Relaxed point defects in FeAsSe (P21/c)

Each is one defect in a periodic cell, named by the atoms that it adds and removes. Nearby atoms may have rearranged, and its site needn't be the most stable one. Unless it was free, the lattice is the bulk crystal's, which may come from another functional.

One Se vacancy (As24Fe24Se23, charge +2), loosely relaxed in r2SCAN:
71
Lattice="1.2791 0 10.9375 8.2058 -5.8382 -5.47 8.2058 5.8382 -5.47" pbc="T T T"
Se 15.098 -0.779 -10.009
As 13.618 0.856 -8.858
Fe 13.001 -0.03 -6.827
As 12.251 2.115 -6.164
As 10.046 -2.119 -4.795
As 10.042 3.703 -4.801
Se 12.84 -0.738 -4.56
Se 6.879 -0.752 -4.503
Fe 9.05 0.008 -4.316
Fe 15.035 -0.041 -4.048
Fe 6.251 -2.9 -3.887
Fe 12.12 -2.912 -3.896
Fe 6.228 2.925 -3.887
Fe 12.128 2.904 -3.888
Se 8.405 -3.676 -3.714
Se 8.382 2.156 -3.711
As 5.244 0.802 -3.409
As 11.159 0.772 -3.43
As 9.004 4.975 -2.154
As 8.884 -0.77 -2.062
As 14.683 -0.852 -1.971
Se 11.605 -2.16 -1.771
Se 5.723 -2.134 -1.771
Se 5.681 3.715 -1.81
Se 11.635 3.665 -1.767
Fe 7.904 -2.819 -1.65
Fe 7.897 3.007 -1.591
Fe 16.787 -0.015 -1.216
Fe 5.057 0.015 -1.147
Fe 10.962 -0.002 -1.113
Se 7.227 0.799 -0.97
Se 13.12 0.779 -0.91
As 9.903 -3.723 -0.705
As 4.066 2.119 -0.684
As 9.98 2.126 -0.669
As 7.732 -2.12 0.653
As 13.622 -2.136 0.701
As 7.741 3.751 0.72
Se 4.575 -0.773 0.965
Se 10.493 -0.763 0.993
Fe 0.846 -0.008 1.147
Fe 6.74 0.008 1.134
Fe 12.716 0.006 1.278
Fe 9.825 -2.914 1.581
Fe 9.82 2.915 1.587
Se 6.095 -3.71 1.756
Se 11.977 -3.693 1.754
Se 6.076 2.155 1.759
Se 11.997 2.169 1.789
As 8.892 -5.01 1.915
As 2.941 0.807 2.048
As 8.819 0.795 2.058
As 6.558 -0.796 3.39
As 12.3 -0.863 3.475
Se 9.283 -2.161 3.697
Se 9.291 3.674 3.687
Fe 5.585 -2.922 3.876
Fe 11.435 -2.941 3.871
Fe 5.555 2.907 3.893
Fe 11.464 2.935 3.877
Fe 2.721 -0.017 4.299
Fe 8.622 0 4.325
Se 4.908 0.756 4.483
Se 10.766 0.79 4.505
As 7.659 -3.711 4.774
As 7.649 2.108 4.787
As 5.432 -2.111 6.144
Se 2.302 -0.787 6.432
Fe 4.446 -0.002 6.6
As 4.252 -0.786 8.87
Se 2.577 0.751 9.935

One Se vacancy (As24Fe24Se23, charge -2), loosely relaxed in r2SCAN:
71
Lattice="1.2791 0 10.9375 8.2058 -5.8382 -5.47 8.2058 5.8382 -5.47" pbc="T T T"
Se 15.103 -0.769 -9.979
As 13.518 0.8 -8.831
Fe 13.1 -0.028 -6.727
As 12.268 2.094 -6.158
As 10.052 -2.117 -4.809
As 10.034 3.731 -4.773
Se 6.883 -0.765 -4.503
Se 12.833 -0.751 -4.544
Fe 9.049 0.007 -4.331
Fe 15.016 -0.04 -4.135
Fe 6.233 -2.918 -3.888
Fe 12.109 -2.936 -3.884
Fe 6.218 2.922 -3.888
Fe 12.123 2.908 -3.893
Se 8.395 -3.687 -3.727
Se 8.391 2.173 -3.687
As 5.24 0.802 -3.406
As 11.156 0.771 -3.43
As 8.879 -0.787 -2.072
As 14.772 -0.807 -2.031
As 8.725 5.266 -1.944
Se 5.73 -2.161 -1.773
Se 11.609 -2.161 -1.775
Se 5.701 3.722 -1.783
Se 11.61 3.696 -1.782
Fe 7.91 -2.872 -1.651
Fe 7.874 2.959 -1.569
Fe 10.951 0 -1.164
Fe 16.857 -0.013 -1.156
Fe 5.06 0.002 -1.146
Se 7.223 0.778 -0.976
Se 13.121 0.774 -0.957
As 9.902 -3.762 -0.693
As 4.07 2.125 -0.679
As 9.961 2.141 -0.694
As 7.73 -2.15 0.646
As 13.625 -2.115 0.669
As 7.742 3.753 0.693
Se 4.575 -0.778 0.966
Se 10.475 -0.766 0.959
Fe 0.854 0.01 1.138
Fe 6.74 -0.007 1.137
Fe 12.635 -0.001 1.15
Fe 9.808 -2.927 1.57
Fe 9.816 2.909 1.585
Se 6.095 -3.728 1.746
Se 11.975 -3.687 1.746
Se 11.982 2.144 1.77
Se 6.073 2.15 1.759
As 8.853 -5.044 1.99
As 2.908 0.781 2.07
As 8.817 0.796 2.051
As 6.568 -0.8 3.395
As 12.422 -0.811 3.391
Se 9.307 -2.159 3.69
Se 9.317 3.682 3.701
Fe 5.585 -2.917 3.872
Fe 11.469 -2.924 3.865
Fe 5.577 2.915 3.885
Fe 11.484 2.924 3.889
Fe 2.768 -0.012 4.322
Fe 8.636 0.001 4.318
Se 4.92 0.764 4.489
Se 10.799 0.776 4.492
As 7.664 -3.726 4.784
As 7.656 2.122 4.792
As 5.428 -2.129 6.135
Se 2.293 -0.785 6.436
Fe 4.456 -0.004 6.612
As 4.263 -0.797 8.872
Se 2.609 0.761 9.95

One Se vacancy (As24Fe24Se23, charge +1, atomic moments summing to 3.1 μB), relaxed in r2SCAN:
71
Lattice="1.2791 0 10.9375 8.2058 -5.8382 -5.47 8.2058 5.8382 -5.47" pbc="T T T"
Se 15.099 -0.776 -10.015
As 13.597 0.836 -8.85
Fe 13.028 -0.021 -6.808
As 12.269 2.133 -6.175
As 10.036 -2.115 -4.785
As 10.052 3.695 -4.781
Se 12.827 -0.739 -4.552
Se 6.878 -0.761 -4.514
Fe 9.045 0.006 -4.332
Fe 15.035 -0.05 -4.027
Fe 6.229 -2.909 -3.921
Fe 12.118 -2.918 -3.902
Fe 6.21 2.911 -3.915
Fe 12.135 2.91 -3.904
Se 8.396 -3.68 -3.696
Se 8.381 2.158 -3.706
As 11.148 0.792 -3.451
As 5.246 0.795 -3.417
As 8.889 -0.747 -2.076
As 8.979 5.002 -2.091
As 14.666 -0.857 -1.939
Se 11.59 -2.16 -1.781
Se 5.716 -2.134 -1.784
Se 5.679 3.71 -1.815
Se 11.641 3.672 -1.779
Fe 7.909 -2.828 -1.612
Fe 7.907 3.018 -1.546
Fe 16.777 0 -1.259
Fe 5.055 0.028 -1.153
Fe 10.937 0.013 -1.195
Se 7.23 0.788 -0.961
Se 13.109 0.782 -0.915
As 9.904 -3.753 -0.705
As 4.068 2.123 -0.685
As 10 2.12 -0.691
As 7.719 -2.118 0.667
As 13.615 -2.143 0.697
As 7.734 3.745 0.744
Se 4.582 -0.766 0.962
Se 10.488 -0.755 0.958
Fe 6.743 0.004 1.145
Fe 0.882 -0.021 1.21
Fe 12.71 -0.001 1.263
Fe 9.809 -2.919 1.549
Fe 9.815 2.906 1.563
Se 6.104 -3.696 1.762
Se 11.974 -3.696 1.767
Se 6.075 2.147 1.769
Se 12.004 2.167 1.794
As 8.885 -5.019 1.918
As 2.963 0.81 2.043
As 8.825 0.788 2.045
As 12.314 -0.86 3.444
As 6.56 -0.794 3.4
Se 9.292 -2.154 3.687
Se 9.298 3.673 3.68
Fe 5.589 -2.909 3.879
Fe 11.449 -2.934 3.902
Fe 5.55 2.904 3.904
Fe 11.473 2.938 3.899
Fe 2.734 -0.015 4.299
Fe 8.628 0.009 4.309
Se 4.917 0.752 4.501
Se 10.778 0.79 4.503
As 7.652 -3.699 4.76
As 7.646 2.108 4.771
As 5.424 -2.113 6.14
Se 2.306 -0.791 6.43
Fe 4.448 -0.01 6.625
As 4.254 -0.789 8.887
Se 2.58 0.741 9.953

One Se vacancy (As24Fe24Se23, charge -1, atomic moments summing to 1.1 μB), loosely relaxed in r2SCAN:
71
Lattice="1.2791 0 10.9375 8.2058 -5.8382 -5.47 8.2058 5.8382 -5.47" pbc="T T T"
Se 15.09 -0.76 -10.01
As 13.511 0.804 -8.847
Fe 13.122 -0.016 -6.718
As 12.28 2.104 -6.167
As 10.048 -2.112 -4.795
As 10.048 3.696 -4.79
Se 6.879 -0.763 -4.506
Se 12.828 -0.74 -4.533
Fe 9.05 0.018 -4.328
Fe 15.014 -0.054 -4.071
Fe 6.205 -2.922 -3.926
Fe 12.118 -2.918 -3.878
Fe 6.221 2.925 -3.893
Fe 12.127 2.91 -3.901
Se 8.382 -3.682 -3.693
Se 8.379 2.157 -3.708
As 5.244 0.804 -3.404
As 11.151 0.781 -3.431
As 8.894 -0.758 -2.071
As 8.958 5.008 -2.092
As 14.671 -0.843 -1.97
Se 5.713 -2.155 -1.774
Se 11.59 -2.167 -1.766
Se 5.713 3.743 -1.792
Se 11.632 3.671 -1.776
Fe 7.908 -2.854 -1.59
Fe 7.9 2.988 -1.583
Fe 16.794 -0.002 -1.253
Fe 10.954 0.011 -1.166
Fe 5.055 0.025 -1.143
Se 7.229 0.795 -0.969
Se 13.106 0.787 -0.946
As 9.891 -3.775 -0.683
As 4.075 2.143 -0.678
As 9.976 2.123 -0.684
As 7.717 -2.128 0.674
As 13.613 -2.12 0.69
As 7.743 3.743 0.704
Se 4.575 -0.771 0.964
Se 10.476 -0.758 0.958
Fe 6.735 0.01 1.144
Fe 0.875 -0.015 1.197
Fe 12.642 0.004 1.163
Fe 9.816 -2.915 1.565
Fe 9.815 2.913 1.573
Se 6.096 -3.703 1.759
Se 11.978 -3.686 1.764
Se 11.986 2.147 1.777
Se 6.071 2.154 1.767
As 8.891 -5.018 1.92
As 8.821 0.796 2.05
As 2.949 0.807 2.056
As 6.563 -0.795 3.399
As 12.411 -0.811 3.411
Se 9.308 -2.149 3.691
Se 9.302 3.669 3.679
Fe 5.579 -2.911 3.872
Fe 11.467 -2.916 3.889
Fe 5.555 2.902 3.9
Fe 11.471 2.93 3.884
Fe 2.737 -0.023 4.31
Fe 8.627 0.007 4.31
Se 4.913 0.759 4.496
Se 10.794 0.775 4.491
As 7.651 -3.701 4.759
As 7.646 2.112 4.79
As 5.412 -2.122 6.136
Se 2.306 -0.794 6.435
Fe 4.45 -0.005 6.618
As 4.262 -0.791 8.881
Se 2.591 0.758 9.954

One interstitial Fe atom (As24Fe25Se24, charge +2, atomic moments summing to 4 μB), loosely relaxed in r2SCAN:
73
Lattice="1.2791 0 10.9375 8.2058 -5.8382 -5.47 8.2058 5.8382 -5.47" pbc="T T T"
Se 15.083 -0.787 -9.977
As 13.482 0.786 -8.887
Fe 13.248 -0.016 -6.64
Se 15.433 0.751 -6.44
As 12.327 2.093 -6.149
As 10.03 -2.138 -4.779
As 9.989 3.739 -4.751
Se 6.889 -0.772 -4.487
Se 12.778 -0.776 -4.498
Fe 9.062 -0.015 -4.275
Fe 14.958 -0.023 -4.314
Fe 12.102 2.917 -3.956
Fe 6.227 -2.933 -3.884
Fe 12.109 -2.924 -3.883
Fe 6.203 2.905 -3.889
Se 8.388 -3.698 -3.702
Se 8.362 2.144 -3.705
As 5.226 0.785 -3.417
As 11.152 0.809 -3.439
As 14.855 -0.881 -2.114
As 8.85 5.035 -2.06
As 8.837 -0.822 -2.046
Se 5.719 -2.165 -1.766
Se 11.612 -2.165 -1.775
Se 5.68 3.674 -1.779
Fe 7.893 -2.928 -1.578
Fe 7.819 2.908 -1.612
Fe 5.025 -0.012 -1.163
Fe 10.924 0.041 -1.156
Fe 16.857 -0.026 -1.155
Se 13.194 0.647 -0.978
Se 7.152 0.733 -0.997
As 9.967 -3.727 -0.679
As 9.665 2.008 -0.663
As 4.06 2.107 -0.676
Fe 11.804 2.411 -0.183
As 13.617 -2.157 0.679
As 7.713 -2.133 0.675
As 7.687 3.701 0.663
Se 4.55 -0.759 0.929
Se 10.474 -0.802 0.985
Fe 6.721 -0.022 1.14
Fe 0.833 -0.005 1.155
Fe 12.658 -0.025 1.198
Fe 9.8 -2.937 1.579
Fe 9.759 2.86 1.553
Se 6.087 -3.698 1.754
Se 11.968 -3.711 1.771
Se 6.061 2.126 1.753
As 2.911 0.81 2.042
Se 11.992 2.041 2.012
As 8.825 -5.064 2.059
As 8.796 0.742 2.06
As 6.581 -0.785 3.403
Se 3.479 -2.008 3.531
As 12.441 -0.84 3.453
Se 9.31 -2.168 3.712
Se 9.314 3.651 3.706
Fe 5.646 -2.921 3.886
Fe 11.475 -2.938 3.895
Fe 5.587 2.906 3.876
Fe 11.5 2.917 4.005
Fe 2.744 0.014 4.299
Fe 8.641 -0.013 4.321
Se 4.918 0.771 4.499
Se 10.808 0.74 4.554
As 7.691 -3.742 4.799
As 7.662 2.1 4.794
As 5.501 -2.084 6.156
Se 2.249 -0.799 6.422
Fe 4.432 -0.033 6.615
As 4.236 -0.799 8.894
Se 2.603 0.756 9.972

One interstitial Fe atom (As24Fe25Se24, charge +4, atomic moments summing to 4 μB), loosely relaxed in r2SCAN:
73
Lattice="1.2791 0 10.9375 8.2058 -5.8382 -5.47 8.2058 5.8382 -5.47" pbc="T T T"
Se 15.068 -0.771 -9.98
As 13.489 0.782 -8.888
Fe 13.287 -0.017 -6.634
Se 15.436 0.766 -6.417
As 12.405 2.036 -6.248
As 10.02 -2.114 -4.765
As 9.869 3.775 -4.737
Se 6.924 -0.755 -4.496
Se 12.775 -0.772 -4.51
Fe 9.064 -0.012 -4.277
Fe 14.931 0.008 -4.282
Fe 11.985 2.898 -4.127
Fe 6.257 -2.925 -3.88
Fe 12.106 -2.917 -3.915
Fe 6.172 2.909 -3.939
Se 8.405 -3.686 -3.684
Se 8.352 2.141 -3.68
As 5.248 0.804 -3.458
As 11.141 0.79 -3.476
As 8.821 -0.828 -2.045
As 14.761 -0.801 -2.031
As 8.815 5.037 -2.034
Se 11.61 -2.156 -1.792
Se 5.743 -2.146 -1.782
Se 5.712 3.675 -1.779
Fe 7.884 -2.921 -1.577
Fe 7.897 2.925 -1.524
Fe 5.02 0.008 -1.236
Fe 10.922 0.019 -1.209
Fe 16.844 0.005 -1.163
Se 7.194 0.747 -0.972
Se 13.141 0.768 -0.928
As 9.959 -3.691 -0.699
As 9.855 2.009 -0.71
As 4.095 2.118 -0.706
Fe 11.643 3.347 0.09
As 7.689 -2.139 0.686
As 13.579 -2.122 0.695
As 7.621 3.745 0.699
Se 4.544 -0.743 0.872
Se 10.473 -0.795 0.969
Fe 0.828 0.009 1.189
Fe 6.738 -0.019 1.185
Fe 12.658 -0.025 1.24
Fe 9.756 2.889 1.525
Fe 9.773 -2.934 1.563
Se 6.019 -3.675 1.77
Se 11.966 -3.689 1.787
Se 6.057 2.143 1.781
As 8.811 0.73 2.04
As 2.938 0.839 1.981
Se 11.964 2.032 1.969
As 8.727 -4.967 2.108
Se 3.493 -2.001 3.387
As 6.58 -0.76 3.45
As 12.466 -0.823 3.472
Se 9.318 -2.144 3.708
Se 9.335 3.69 3.731
Fe 11.495 -2.926 3.928
Fe 5.582 2.925 3.915
Fe 5.626 -2.878 3.987
Fe 11.559 2.901 4.057
Fe 2.733 -0.003 4.241
Fe 8.658 0.01 4.306
Se 4.916 0.793 4.508
Se 10.831 0.738 4.564
As 7.727 -3.729 4.805
As 7.687 2.104 4.758
As 5.613 -2.017 6.197
Se 2.207 -0.633 6.424
Fe 4.438 -0.05 6.639
As 4.213 -0.81 8.917
Se 2.602 0.767 9.983

One interstitial Fe atom (As24Fe25Se24, charge -2, atomic moments summing to 1.9 μB), loosely relaxed in r2SCAN:
73
Lattice="1.2791 0 10.9375 8.2058 -5.8382 -5.47 8.2058 5.8382 -5.47" pbc="T T T"
Se 15.101 -0.761 -9.975
As 13.487 0.824 -8.877
Fe 13.248 0.016 -6.629
Se 15.417 0.767 -6.433
As 12.288 2.128 -6.146
As 10.038 -2.121 -4.795
As 10.042 3.731 -4.78
Se 6.889 -0.756 -4.526
Se 12.791 -0.765 -4.504
Fe 9.108 0.004 -4.252
Fe 14.965 0.003 -4.287
Fe 6.213 -2.923 -3.904
Fe 12.106 -2.924 -3.915
Fe 6.226 2.926 -3.903
Fe 12.131 2.922 -3.888
Se 8.376 -3.694 -3.721
Se 8.401 2.163 -3.692
As 5.255 0.804 -3.453
As 11.17 0.823 -3.445
As 8.848 -0.898 -2.145
As 8.844 5.063 -2.073
As 14.753 -0.784 -2.041
Se 11.613 -2.158 -1.804
Se 5.713 -2.145 -1.778
Se 5.7 3.715 -1.791
Se 11.621 3.721 -1.799
Fe 7.89 -2.93 -1.596
Fe 7.862 2.981 -1.604
Fe 4.982 0.009 -1.216
Fe 10.933 0.007 -1.249
Fe 16.837 0.01 -1.163
Se 7.066 0.88 -1.049
Se 13.11 0.77 -0.941
As 9.964 -3.73 -0.7
As 4.046 2.124 -0.696
As 9.926 2.155 -0.698
Fe 8.866 0.026 0.029
As 7.767 -2.126 0.67
As 13.654 -2.129 0.697
As 7.715 3.746 0.675
Se 4.578 -0.759 0.941
Se 10.664 -0.899 1.021
Fe 0.845 0.006 1.143
Fe 6.739 0.011 1.219
Fe 12.739 -0.009 1.248
Fe 9.832 -2.975 1.582
Fe 9.774 2.936 1.561
Se 6.071 -3.696 1.792
Se 11.999 -3.719 1.797
Se 6.068 2.174 1.787
Se 11.974 2.152 1.789
As 8.838 -5.059 2.049
As 2.93 0.803 2.025
As 8.815 0.934 2.168
As 6.51 -0.8 3.437
As 12.452 -0.797 3.463
Se 9.292 -2.149 3.677
Se 9.321 3.705 3.705
Fe 5.561 -2.906 3.89
Fe 11.471 -2.914 3.907
Fe 5.58 2.943 3.906
Fe 11.497 2.935 3.933
Fe 2.696 0.016 4.233
Fe 8.58 0.013 4.248
Se 4.889 0.773 4.514
Se 10.804 0.771 4.53
As 7.647 -3.71 4.78
As 7.645 2.143 4.791
As 5.412 -2.127 6.162
Se 2.275 -0.755 6.406
Fe 4.473 -0.015 6.681
As 4.22 -0.815 8.889
Se 2.591 0.774 9.967

One interstitial Fe atom (As24Fe25Se24, charge +3, atomic moments summing to 5 μB), loosely relaxed in r2SCAN:
73
Lattice="1.2791 0 10.9375 8.2058 -5.8382 -5.47 8.2058 5.8382 -5.47" pbc="T T T"
Se 15.075 -0.767 -9.966
As 13.46 0.785 -8.883
Fe 13.263 -0.014 -6.63
Se 15.427 0.765 -6.433
As 12.342 2.073 -6.195
As 10.031 -2.123 -4.793
As 9.961 3.736 -4.769
Se 6.929 -0.751 -4.476
Se 12.768 -0.777 -4.509
Fe 9.058 -0.006 -4.31
Fe 14.929 0.001 -4.312
Fe 12.072 2.9 -4.022
Fe 6.262 -2.922 -3.865
Fe 12.107 -2.917 -3.893
Fe 6.203 2.912 -3.887
Se 8.408 -3.686 -3.689
Se 8.366 2.142 -3.706
As 5.259 0.804 -3.418
As 11.132 0.77 -3.432
As 8.869 -0.807 -2.058
As 14.747 -0.794 -2.054
Se 11.626 3.796 -2.029
As 8.817 5.031 -2.042
Se 5.737 -2.158 -1.766
Se 11.619 -2.145 -1.776
Se 5.705 3.683 -1.772
Fe 7.892 -2.924 -1.578
Fe 7.874 2.906 -1.577
Fe 5.04 -0.002 -1.188
Fe 10.947 0.01 -1.15
Fe 16.824 0.013 -1.164
Se 7.203 0.748 -0.982
Se 13.126 0.776 -0.954
As 9.967 -3.691 -0.69
As 9.871 2.024 -0.749
As 4.067 2.122 -0.69
Fe 11.672 3.39 0.163
As 7.705 -2.12 0.674
As 13.614 -2.127 0.677
As 7.625 3.726 0.668
Se 4.565 -0.753 0.911
Se 10.464 -0.792 0.961
Fe 6.728 -0.01 1.146
Fe 0.849 0.003 1.19
Fe 12.633 -0.026 1.171
Fe 9.737 2.907 1.543
Fe 9.788 -2.922 1.585
Se 6.062 -3.673 1.773
Se 11.976 -3.686 1.781
Se 6.057 2.141 1.762
As 8.78 0.723 2.048
As 2.94 0.832 2.009
Se 11.95 2.003 1.952
As 8.714 -4.96 2.116
As 6.572 -0.764 3.417
As 12.461 -0.831 3.427
Se 9.314 -2.148 3.713
Se 9.304 3.691 3.738
Fe 5.607 -2.886 3.931
Fe 11.472 -2.93 3.887
Fe 5.581 2.918 3.89
Fe 11.501 2.906 3.988
Fe 2.727 0.007 4.264
Fe 8.657 0.003 4.326
Se 10.83 0.737 4.544
Se 4.912 0.784 4.495
As 7.682 -3.712 4.808
As 7.664 2.114 4.793
As 5.662 -2.03 6.148
Se 2.202 -0.614 6.44
Fe 4.454 -0.046 6.64
As 4.231 -0.81 8.921
Se 2.597 0.765 9.975

One interstitial Fe atom (As24Fe25Se24, charge +1, atomic moments summing to 3 μB), loosely relaxed in r2SCAN:
73
Lattice="1.2791 0 10.9375 8.2058 -5.8382 -5.47 8.2058 5.8382 -5.47" pbc="T T T"
Se 15.085 -0.785 -9.973
As 13.476 0.784 -8.877
Fe 13.256 -0.015 -6.626
Se 15.433 0.754 -6.442
As 12.304 2.1 -6.138
As 10.027 -2.136 -4.784
As 10.006 3.727 -4.766
Se 6.882 -0.771 -4.49
Se 12.775 -0.776 -4.498
Fe 9.054 -0.014 -4.29
Fe 14.953 -0.023 -4.324
Fe 6.22 -2.933 -3.886
Fe 12.106 -2.924 -3.883
Fe 6.206 2.906 -3.885
Fe 12.103 2.921 -3.928
Se 8.383 -3.699 -3.704
Se 8.366 2.143 -3.707
As 5.22 0.789 -3.412
As 11.139 0.802 -3.429
As 14.857 -0.879 -2.12
As 8.841 -0.821 -2.055
As 8.859 5.036 -2.065
Se 11.675 3.819 -1.886
Se 5.714 -2.169 -1.761
Se 11.612 -2.166 -1.773
Se 5.688 3.676 -1.774
Fe 7.889 -2.928 -1.58
Fe 7.832 2.908 -1.61
Fe 5.028 -0.012 -1.158
Fe 10.914 -0.004 -1.172
Fe 16.856 -0.023 -1.153
Se 13.182 0.614 -0.983
Se 7.159 0.735 -0.997
As 9.963 -3.721 -0.671
As 9.706 2.009 -0.66
As 4.059 2.108 -0.674
Fe 11.854 2.324 -0.199
As 13.619 -2.154 0.68
As 7.715 -2.133 0.674
As 7.693 3.704 0.658
Se 4.551 -0.764 0.941
Se 10.477 -0.802 0.978
Fe 0.837 -0.008 1.15
Fe 6.723 -0.016 1.139
Fe 12.666 -0.035 1.204
Fe 9.799 -2.932 1.587
Fe 9.757 2.878 1.561
Se 6.083 -3.7 1.754
Se 11.963 -3.702 1.77
Se 6.062 2.13 1.753
As 2.91 0.808 2.048
Se 11.994 2.055 1.99
As 8.827 -5.064 2.054
As 8.803 0.752 2.058
As 6.582 -0.784 3.401
As 12.447 -0.829 3.45
Se 9.31 -2.164 3.712
Se 9.311 3.656 3.705
Fe 5.652 -2.918 3.878
Fe 11.473 -2.933 3.889
Fe 5.588 2.903 3.872
Fe 11.485 2.917 3.98
Fe 2.744 0.027 4.305
Fe 8.639 -0.011 4.321
Se 10.806 0.749 4.547
Se 4.919 0.776 4.5
As 7.687 -3.741 4.799
As 7.661 2.104 4.796
As 5.459 -2.077 6.161
Se 2.255 -0.79 6.422
Fe 4.427 -0.006 6.616
As 4.236 -0.8 8.89
Se 2.602 0.758 9.969

One interstitial Fe atom (As24Fe25Se24, charge -1, atomic moments summing to 3 μB), loosely relaxed in r2SCAN:
73
Lattice="1.2791 0 10.9375 8.2058 -5.8382 -5.47 8.2058 5.8382 -5.47" pbc="T T T"
Se 15.098 -0.762 -9.965
As 13.481 0.821 -8.869
Fe 13.269 0.017 -6.611
Se 15.433 0.77 -6.434
As 12.281 2.136 -6.148
As 10.04 -2.127 -4.802
As 10.043 3.723 -4.793
Se 6.888 -0.758 -4.529
Se 12.789 -0.771 -4.502
Fe 9.108 0.004 -4.261
Fe 14.955 0.004 -4.305
Fe 6.214 -2.919 -3.901
Fe 12.107 -2.928 -3.908
Fe 6.218 2.929 -3.9
Fe 12.127 2.927 -3.884
Se 8.376 -3.694 -3.722
Se 8.395 2.16 -3.696
As 5.224 0.802 -3.462
As 11.168 0.828 -3.445
As 8.848 -0.901 -2.163
As 8.871 5.063 -2.075
As 14.763 -0.78 -2.047
Se 11.616 -2.155 -1.798
Se 5.708 -2.136 -1.782
Se 5.707 3.718 -1.784
Se 11.631 3.711 -1.786
Fe 7.891 -2.929 -1.597
Fe 7.871 2.975 -1.602
Fe 10.944 0.01 -1.254
Fe 4.958 0.017 -1.242
Fe 16.843 0.009 -1.145
Se 7.045 0.882 -1.051
Se 13.119 0.763 -0.947
As 9.971 -3.721 -0.682
As 4.043 2.131 -0.699
As 9.931 2.149 -0.69
Fe 8.848 0.014 0
As 7.763 -2.133 0.679
As 13.65 -2.119 0.694
As 7.719 3.734 0.678
Se 4.575 -0.751 0.942
Se 10.646 -0.867 1.054
Fe 0.849 0.003 1.14
Fe 6.746 0.002 1.248
Fe 12.735 -0.005 1.235
Fe 9.82 -2.963 1.597
Fe 9.797 2.94 1.588
Se 6.063 -3.698 1.781
Se 11.984 -3.705 1.78
Se 11.984 2.148 1.778
Se 6.074 2.168 1.793
As 2.928 0.792 2.041
As 8.819 -5.05 2.068
As 8.844 0.914 2.167
As 6.524 -0.815 3.44
As 12.468 -0.79 3.458
Se 9.296 -2.148 3.693
Se 9.316 3.706 3.716
Fe 5.566 -2.914 3.879
Fe 11.474 -2.916 3.897
Fe 5.582 2.94 3.904
Fe 11.48 2.93 3.9
Fe 2.736 0.008 4.299
Fe 8.583 0.009 4.26
Se 4.902 0.784 4.498
Se 10.805 0.77 4.527
As 7.649 -3.71 4.789
As 7.652 2.141 4.799
As 5.411 -2.124 6.144
Se 2.257 -0.758 6.428
Fe 4.422 -0.004 6.608
As 4.21 -0.81 8.865
Se 2.594 0.774 9.96

One interstitial As atom (As25Fe24Se24, charge +1, atomic moments summing to 4.1 μB), relaxed in r2SCAN:
73
Lattice="1.2791 0 10.9375 8.2058 -5.8382 -5.47 8.2058 5.8382 -5.47" pbc="T T T"
Se 15.09 -0.733 -9.95
As 13.494 0.838 -8.837
As 11.214 -0.788 -7.461
Fe 13.267 0.031 -6.582
Se 15.424 0.78 -6.431
As 12.272 2.151 -6.137
As 10.027 -2.116 -4.816
As 10.036 3.753 -4.8
Se 6.851 -0.744 -4.503
Se 12.765 -0.747 -4.481
Fe 9.034 0.029 -4.363
Fe 14.931 0.023 -4.306
Fe 6.211 -2.892 -3.878
Fe 12.099 -2.9 -3.887
Fe 12.101 2.945 -3.882
Fe 6.211 2.961 -3.884
Se 8.366 -3.683 -3.733
Se 8.382 2.202 -3.73
As 11.099 0.842 -3.441
As 8.834 -0.92 -2.281
As 8.87 5.088 -2.074
As 14.748 -0.761 -2.045
Se 5.679 -2.128 -1.78
Se 11.597 -2.144 -1.776
Se 5.699 3.739 -1.765
Se 11.644 3.753 -1.793
Fe 7.86 -2.926 -1.619
Fe 7.863 2.995 -1.62
Fe 4.929 0.026 -1.234
Fe 10.867 0.016 -1.231
Se 6.979 0.921 -1.179
Fe 16.83 0.028 -1.132
Se 13.097 0.775 -0.94
As 9.951 -3.707 -0.676
As 4.029 2.148 -0.681
As 9.949 2.259 -0.687
As 8.855 0.028 0.055
As 7.731 -2.209 0.684
As 13.654 -2.105 0.688
As 7.72 3.754 0.672
Se 4.568 -0.73 0.946
Fe 0.842 0.026 1.14
Se 10.744 -0.916 1.154
Fe 6.781 0.03 1.235
Fe 12.76 0.021 1.25
Fe 9.819 -2.957 1.619
Fe 9.811 2.982 1.625
Se 6.027 -3.706 1.798
Se 11.984 -3.7 1.777
Se 6.066 2.197 1.776
Se 11.992 2.174 1.787
As 8.803 -5.041 2.08
As 2.922 0.814 2.05
As 8.799 1.016 2.307
As 6.565 -0.798 3.447
Se 9.296 -2.151 3.725
Se 9.311 3.743 3.742
Fe 5.568 -2.9 3.888
Fe 11.466 -2.914 3.892
Fe 11.463 2.944 3.884
Fe 5.569 2.954 3.894
Fe 2.743 0.025 4.31
Fe 8.634 0.022 4.358
Se 4.908 0.797 4.489
Se 10.823 0.793 4.501
As 7.636 -3.699 4.803
As 7.641 2.174 4.824
As 5.401 -2.106 6.144
Se 2.252 -0.729 6.436
Fe 4.411 0.016 6.591
As 6.467 0.835 7.474
As 4.189 -0.786 8.849
Se 2.585 0.784 9.96
